Relaxed surfaces of GeLi2Cd (F-43m)

Miller indices refer to the conventional cell with roughly a = 6.4 Å. A slab's termination, or an adsorbate's site, needn't be the most stable one. Unless it was free, the lattice is the bulk crystal's, which may come from another functional.

A (111) slab (8 Cd, 8 Ge and 16 Li atoms), relaxed in r2SCAN+D4 with the first 14 atoms held:
32
Lattice="4.5361 0 0 0 7.8567 0 0 0 29.1948" pbc="T T F"
Cd 0 0 11.82
Cd 2.268 3.928 11.82
Ge 0 2.619 12.746
Ge 2.268 6.547 12.746
Li 2.268 1.309 13.671
Li 0 5.238 13.671
Li 0 0 14.597
Li 2.268 3.928 14.597
Cd 0 2.619 15.523
Cd 2.268 6.547 15.523
Ge 2.268 1.309 16.449
Ge 0 5.238 16.449
Li 0 0 17.375
Li 2.268 3.928 17.375
Li 0 2.572 7.377
Cd 2.268 1.172 8.289
Cd 0 5.263 8.318
Ge 2.268 3.833 8.786
Ge 0 7.852 9
Li 2.268 6.487 9.697
Li 0 2.61 10.05
Li 2.268 1.235 11.011
Li 0 5.299 11.066
Li 2.268 6.463 18.335
Li 0 2.735 18.362
Cd 2.268 1.288 19.12
Cd 0 5.307 19.481
Ge 2.268 3.854 20.156
Ge 0 0.112 20.336
Li 0 2.874 21.008
Li 2.268 6.348 21.071
Li 2.268 1.343 21.694

A (110) slab (7 Cd, 7 Ge and 14 Li atoms), relaxed in r2SCAN+D4:
28
Lattice="4.5361 0 0 0 6.415 0 0 0 27.9883" pbc="T T F"
Li 2.268 6.14 5.457
Ge 0 6.352 6.966
Li 0 3.343 7.218
Cd 2.268 1.483 7.526
Li 2.268 5.177 7.912
Li 0 1.409 9.477
Ge 2.268 3.225 9.504
Cd 0 4.926 9.543
Li 2.268 4.944 11.585
Cd 2.268 1.537 11.683
Li 0 3.184 11.718
Ge 0 0.01 11.799
Li 0 1.61 13.994
Ge 2.268 3.204 13.994
Cd 0 4.777 13.994
Li 2.268 6.379 13.994
Ge 0 0.01 16.189
Cd 2.268 1.537 16.305
Li 0 3.184 16.27
Li 2.268 4.944 16.403
Cd 0 4.926 18.445
Li 0 1.409 18.511
Ge 2.268 3.225 18.484
Li 2.268 5.177 20.077
Cd 2.268 1.483 20.463
Li 0 3.343 20.77
Ge 0 6.352 21.022
Li 2.268 6.14 22.531

A (111) slab (4 Cd, 4 Ge and 8 Li atoms), relaxed in r2SCAN+D4 with the first 6 atoms held:
16
Lattice="4.5361 0 0 -2.268 3.9284 0 0 0 28.2689" pbc="T T F"
Cd 0 0 11.82
Ge 0 2.619 12.746
Li 2.268 1.309 13.671
Li 0 0 14.597
Cd 0 2.619 15.523
Ge 2.268 1.309 16.449
Li 0 2.619 7.148
Cd 2.268 1.309 8.181
Ge 0 0 8.882
Li 0 2.619 9.928
Li 2.268 1.309 11.007
Li 0 0 17.424
Li 0 2.619 18.43
Cd 2.268 1.309 19.45
Ge 0 0 20.167
Li 0 2.619 21.178

A (331) slab (7 Cd, 7 Ge and 14 Li atoms), relaxed in r2SCAN+D4 with the first 10 atoms held:
28
Lattice="4.5361 0 0 2.268 9.8862 0 0 0 24.314" pbc="T T F"
Cd 2.268 8.846 10.501
Ge 4.536 7.285 10.869
Li 2.268 5.724 11.237
Li 4.536 4.163 11.605
Cd 2.268 2.602 11.973
Ge 4.536 1.041 12.341
Li 4.536 9.366 12.709
Li 2.268 7.805 13.077
Cd 4.536 6.244 13.445
Ge 2.268 4.683 13.813
Li 4.536 3.017 7.379
Cd 2.268 1.331 7.822
Ge 2.268 9.777 7.856
Li 4.536 8.451 8.117
Li 2.268 6.822 8.437
Cd 4.536 5.277 9.044
Ge 2.268 3.744 9.175
Li 4.536 1.995 9.809
Li 2.268 0.388 10.324
Li 4.536 2.966 14.204
Li 2.268 1.305 14.483
Cd 2.268 9.837 15.143
Ge 4.536 8.28 15.269
Li 2.268 6.964 15.705
Li 4.536 4.997 15.974
Cd 2.268 3.32 16.261
Ge 4.536 2.107 16.901
Li 2.268 0.527 17.237

A (311) slab (14 Cd, 14 Ge and 28 Li atoms), relaxed in r2SCAN+D4 with the first 22 atoms held:
56
Lattice="7.8567 0 0 2.6189 8.6859 0 0 0 27.9194" pbc="T T F"
Li 7.857 2.369 11.542
Li 9.166 6.712 11.542
Ge 5.238 3.159 12.025
Ge 6.547 7.501 12.025
Cd 2.619 3.948 12.509
Cd 3.928 8.291 12.509
Li 6.547 0.395 12.993
Li 7.857 4.738 12.993
Li 3.928 1.184 13.476
Li 5.238 5.527 13.476
Ge 1.309 1.974 13.96
Ge 2.619 6.317 13.96
Cd 6.547 2.764 14.443
Cd 7.857 7.107 14.443
Li 3.928 3.553 14.927
Li 5.238 7.896 14.927
Li 0 0 15.41
Li 1.309 4.343 15.41
Ge 5.238 0.79 15.894
Ge 6.547 5.133 15.894
Cd 2.619 1.579 16.377
Cd 3.928 5.922 16.377
Li 4.019 3.522 7.01
Li 4.719 8.055 7.671
Li 6.287 0.108 7.785
Li 7.738 5.128 7.773
Ge 4.006 1.223 8.19
Ge 5.233 5.465 8.203
Cd 1.489 2.056 8.649
Cd 2.668 6.177 8.605
Li 6.234 2.876 8.807
Li 6.766 7.43 9.256
Li 3.824 3.603 9.785
Ge 0.068 0 9.91
Ge 9.08 4.364 9.998
Cd 5.384 0.826 10.576
Cd 6.553 5.052 10.616
Li 2.728 0.953 10.719
Li 4.325 6.462 10.663
Li 9.109 7.349 17.226
Li 7.621 1.994 17.251
Li 5.238 3.485 17.442
Li 6.348 7.272 17.509
Ge 3.88 8.267 17.729
Ge 2.576 3.946 17.768
Cd 7.88 4.823 18.269
Li 5.183 0.851 18.378
Li 2.662 6.084 19.285
Cd 7.446 0.206 19.708
Li 1.228 2.578 19.821
Ge 6.544 2.778 19.755
Ge 7.896 7.22 19.77
Cd 2.905 0.071 19.859
Cd 3.911 2.852 19.856
Li 6.898 5.102 20.907
Li 5.245 0.801 21.272

A (311) slab (14 Cd, 14 Ge and 28 Li atoms), relaxed in r2SCAN+D4 with the first 22 atoms held:
56
Lattice="7.8567 0 0 2.6189 8.6859 0 0 0 27.9194" pbc="T T F"
Li 7.857 2.369 11.542
Li 9.166 6.712 11.542
Ge 5.238 3.159 12.025
Ge 6.547 7.501 12.025
Cd 2.619 3.948 12.509
Cd 3.928 8.291 12.509
Li 6.547 0.395 12.993
Li 7.857 4.738 12.993
Li 3.928 1.184 13.476
Li 5.238 5.527 13.476
Ge 1.309 1.974 13.96
Ge 2.619 6.317 13.96
Cd 6.547 2.764 14.443
Cd 7.857 7.107 14.443
Li 3.928 3.553 14.927
Li 5.238 7.896 14.927
Li 0 0 15.41
Li 1.309 4.343 15.41
Ge 5.238 0.79 15.894
Ge 6.547 5.133 15.894
Cd 2.619 1.579 16.377
Cd 3.928 5.922 16.377
Li 4.052 3.525 7.01
Li 4.735 8.063 7.676
Li 6.296 0.131 7.785
Li 7.735 5.116 7.765
Ge 4.01 1.239 8.2
Ge 5.231 5.482 8.2
Cd 2.658 6.186 8.606
Cd 1.486 2.065 8.65
Li 6.235 2.887 8.825
Li 6.799 7.432 9.239
Li 3.823 3.622 9.783
Ge 0.067 0.012 9.919
Ge 9.069 4.372 9.998
Cd 5.384 0.829 10.583
Cd 6.542 5.06 10.619
Li 4.355 6.531 10.612
Li 2.73 0.975 10.729
Li 9.109 7.343 17.225
Li 7.645 2.002 17.257
Li 5.244 3.469 17.427
Li 6.351 7.279 17.497
Ge 3.87 8.264 17.726
Ge 2.565 3.943 17.774
Cd 7.869 4.834 18.276
Li 5.2 0.847 18.381
Li 2.689 6.09 19.278
Cd 7.456 0.212 19.72
Cd 2.896 0.077 19.847
Li 1.225 2.604 19.845
Ge 6.546 2.782 19.773
Cd 3.914 2.856 19.844
Ge 7.894 7.227 19.775
Li 6.884 5.117 20.916
Li 5.241 0.798 21.269

A (100) slab (20 Cd, 20 Ge and 40 Li atoms), relaxed in r2SCAN+D4:
80
Lattice="6.415 0 0 0 12.83 0 0 0 30.4175" pbc="T T F"
Li 1.609 1.492 7.408
Li 1.609 7.907 7.408
Li 4.462 0.812 7.582
Li 4.462 7.227 7.582
Cd 1.98 5.028 7.758
Cd 1.98 11.443 7.758
Ge 3.293 2.982 8.631
Ge 3.293 9.397 8.631
Ge 0.077 0.061 8.854
Li 6.222 3.073 8.869
Ge 0.077 6.476 8.854
Li 6.222 9.488 8.869
Cd 4.618 4.907 10.1
Cd 4.618 11.322 10.1
Li 4.673 1.488 10.366
Cd 1.695 1.563 10.444
Li 4.673 7.903 10.366
Cd 1.695 7.978 10.444
Li 1.626 4.764 10.465
Li 1.626 11.179 10.465
Ge 6.305 3.205 11.889
Li 6.291 6.305 11.86
Ge 6.305 9.62 11.889
Li 6.291 12.72 11.86
Li 3.383 3.249 12.025
Li 3.383 9.664 12.025
Ge 3.276 6.351 12.077
Ge 3.276 12.766 12.077
Li 1.552 1.599 13.473
Cd 1.532 4.739 13.515
Li 1.552 8.014 13.473
Cd 1.532 11.154 13.515
Cd 4.901 1.573 13.649
Cd 4.901 7.988 13.649
Li 4.9 4.767 13.694
Li 4.9 11.182 13.694
Ge 3.158 3.169 15.148
Li 3.112 6.362 15.062
Ge 3.158 9.584 15.148
Li 3.112 12.777 15.062
Ge 0.104 6.376 15.248
Ge 0.104 12.791 15.248
Li 0.15 3.155 15.334
Li 0.15 9.57 15.334
Li 4.777 1.56 16.702
Cd 4.777 4.781 16.747
Li 4.777 7.975 16.702
Cd 4.777 11.196 16.747
Cd 1.731 1.532 16.881
Li 1.71 4.806 16.923
Cd 1.731 7.947 16.881
Li 1.71 11.221 16.923
Ge 6.402 3.144 18.32
Ge 6.402 9.559 18.32
Li 6.295 0.041 18.371
Li 6.295 6.456 18.371
Li 3.387 3.097 18.537
Ge 3.373 6.413 18.507
Li 3.387 9.512 18.537
Ge 3.373 12.828 18.507
Li 1.637 1.557 19.931
Li 1.637 7.972 19.931
Li 5.005 4.695 20.03
Cd 1.567 4.771 19.952
Li 5.005 11.11 20.03
Cd 1.567 11.186 19.952
Cd 5.059 1.7 20.296
Cd 5.059 8.115 20.296
Ge 3.186 3.269 21.542
Li 3.456 6.281 21.527
Ge 3.186 9.684 21.542
Li 3.456 12.696 21.527
Ge 6.385 6.189 21.765
Ge 6.385 12.604 21.765
Cd 1.283 1.82 22.638
Cd 1.283 8.235 22.638
Li 5.216 4.019 22.814
Li 5.216 10.434 22.814
Li 1.653 4.7 22.988
Li 1.653 11.115 22.988
